Relaxed point defects in UO3 (Pm-3m)

Each is one defect in a periodic cell, named by the atoms that it adds and removes. Nearby atoms may have rearranged, and its site needn't be the most stable one. Unless it was free, the lattice is the bulk crystal's, which may come from another functional.

Nb in place of one U atom (NbO36U11, charge +1), loosely relaxed in r2SCAN:
48
Lattice="4.1403 8.2806 4.1403 4.1403 4.1403 -8.2806 -4.1403 8.2806 -4.1403" pbc="T T T"
O -0.05 12.369 -10.344
O 0.069 10.22 -8.36
U -0.014 12.408 -8.395
O 2.111 12.39 -8.364
O 2.055 8.103 -8.268
O 4.105 10.394 -8.266
U 4.126 12.352 -8.279
O 1.965 16.554 -8.261
O -0.013 12.41 -6.475
O 4.157 8.218 -6.378
O 4.121 16.488 -6.403
O -0.034 8.318 -6.033
O 4.118 12.405 -6.032
O 1.954 4.221 -4.197
O 4.131 6.279 -4.17
O 0.03 10.452 -4.178
Nb 8.106 12.227 -4.154
O 1.975 12.42 -4.17
U 0.004 12.457 -4.2
U 4.152 16.544 -4.16
U -0.028 4.178 -4.125
O -0.172 6.203 -4.141
U -0.058 8.34 -4.149
O 2.123 8.268 -4.12
U 4.106 8.269 -4.082
O -2.403 8.967 -4.116
O 4.144 10.258 -4.122
U 4.127 12.414 -4.134
O 6.284 12.581 -4.127
O 0.041 14.429 -4.121
O 4.049 14.591 -4.122
O 2.135 16.622 -4.076
O -0.036 8.304 -2.268
O 4.1 12.412 -2.23
O 0.017 4.098 -1.865
O -0.021 12.384 -1.931
O 4.128 8.308 -1.816
O 0.71 1.733 0.031
U 0.037 4.061 0.016
O 2.149 4.221 -0.018
O -0.019 10.187 -0.018
U -0.019 12.365 -0.023
O 2.143 12.355 0.002
O 0.106 14.539 0.004
O 2.001 8.241 0.056
U 4.138 8.308 0.11
O 4.165 10.462 0.081
O 4.104 8.242 2.089

Nb in place of one U atom (NbO36U11, charge +3), loosely relaxed in r2SCAN:
48
Lattice="4.1403 8.2806 4.1403 4.1403 4.1403 -8.2806 -4.1403 8.2806 -4.1403" pbc="T T T"
O 0.007 12.446 -10.408
O 0.035 10.3 -8.429
U 0.004 12.409 -8.403
O 2.152 12.408 -8.374
O 2.013 8.161 -8.261
U 4.138 8.264 -8.267
O 4.11 10.369 -8.232
O 1.939 16.522 -8.229
O 4.134 18.617 -8.239
O -0.019 12.382 -6.451
O 4.175 8.138 -6.402
O 4.148 16.427 -6.405
O -0.039 8.396 -6.06
O 4.053 12.451 -6.051
U -0.017 4.175 -4.157
O 1.909 4.198 -4.218
O 4.128 6.179 -4.195
O -0.116 6.267 -4.212
U 0.021 8.34 -4.151
O -2.369 8.944 -4.173
O 4.153 10.297 -4.194
Nb 8.012 12.152 -4.169
U -0.039 12.472 -4.206
O 1.884 12.462 -4.175
U 4.139 16.556 -4.167
O 2.213 8.275 -4.137
U 4.145 8.268 -4.061
O 0.026 10.401 -4.113
U 4.07 12.413 -4.143
O 6.228 12.528 -4.141
O 0.002 14.542 -4.065
O 4.057 14.576 -4.08
O 2.163 16.633 -4.088
O 0.03 8.238 -2.255
O 4.058 12.363 -2.231
O -0.012 4.115 -1.863
O 4.114 8.321 -1.855
O -0.045 12.407 -1.94
O 2.157 4.217 -0.065
O 0.02 10.226 -0.06
U -0.003 8.231 -0.002
U -0.011 12.331 -0.032
O 2.203 12.41 -0.004
O 1.976 8.241 0.102
U 4.13 8.322 0.118
O 4.135 10.372 0.12
O 0.874 1.619 0.247
O 4.172 8.325 2.192

Nb in place of one U atom (NbO36U11, charge +2, atomic moments summing to 0.8 μB), loosely relaxed in r2SCAN:
48
Lattice="4.1403 8.2806 4.1403 4.1403 4.1403 -8.2806 -4.1403 8.2806 -4.1403" pbc="T T T"
O -0.009 12.423 -10.42
O 0.036 10.241 -8.397
U -0.001 12.418 -8.406
O 2.099 12.397 -8.381
O 2.046 8.149 -8.272
U 4.139 8.266 -8.255
O 4.092 10.424 -8.273
U 4.13 12.374 -8.272
O 2.002 16.541 -8.255
O -0.036 12.413 -6.464
O 4.158 8.216 -6.374
O 4.141 16.472 -6.402
O -0.01 8.321 -6.045
O 4.061 12.404 -6.042
O 1.98 4.2 -4.241
O 4.169 6.254 -4.177
U 0.045 8.328 -4.156
O 0.03 10.434 -4.192
O 1.927 12.439 -4.184
U -0.027 12.462 -4.211
U 4.13 16.551 -4.175
U -0.007 4.168 -4.144
O -0.11 6.206 -4.14
O 2.184 8.247 -4.111
O -2.407 9.011 -4.111
O 4.148 10.257 -4.113
Nb 8.006 12.157 -4.143
U 4.049 12.405 -4.135
O 6.209 12.492 -4.127
O 0.003 14.453 -4.069
O 4.06 14.597 -4.127
O 2.115 16.61 -4.059
U 4.153 8.262 -4.049
O -0.015 8.312 -2.27
O 4.047 12.412 -2.224
O -0.013 12.357 -1.952
O 0.014 4.092 -1.865
O 4.14 8.29 -1.807
O 0.816 1.692 0.034
O 2.111 4.237 -0.019
O -0.005 10.189 -0.019
U 0.006 12.336 -0.04
O 2.166 12.38 0.009
O 0.031 14.499 -0.003
O 2.015 8.254 0.099
U 4.135 8.306 0.134
O 4.162 10.447 0.085
O 4.14 8.311 2.174
